Relaxed crystal structures

Cs2Mg4GeSb2 (I4/mmm), relaxed in r2SCAN:
{"group": "I4/mmm", "cell": {"a": 4.747, "c": 24.905}, "sites": [["Ge", "2a", 0, 0, 0], ["Mg", "8g", 0, 0.5, 0.063], ["Sb", "4e", 0, 0, 0.3706], ["Cs", "4e", 0, 0, 0.1971]]}

Cs2Mg4SiSb2 (I4/mmm), relaxed in r2SCAN:
{"group": "I4/mmm", "cell": {"a": 4.736, "c": 24.891}, "sites": [["Si", "2a", 0, 0, 0], ["Mg", "8g", 0, 0.5, 0.0626], ["Sb", "4e", 0, 0, 0.3707], ["Cs", "4e", 0, 0, 0.1971]]}

CsMgSb (P63/mmc), relaxed in r2SCAN:
{"group": "P6_3/mmc", "cell": {"a": 4.853, "c": 12.129}, "sites": [["Cs", "2a", 0, 0, 0], ["Mg", "2c", "1/3", "2/3", 0.25], ["Sb", "2d", "1/3", "2/3", 0.75]]}
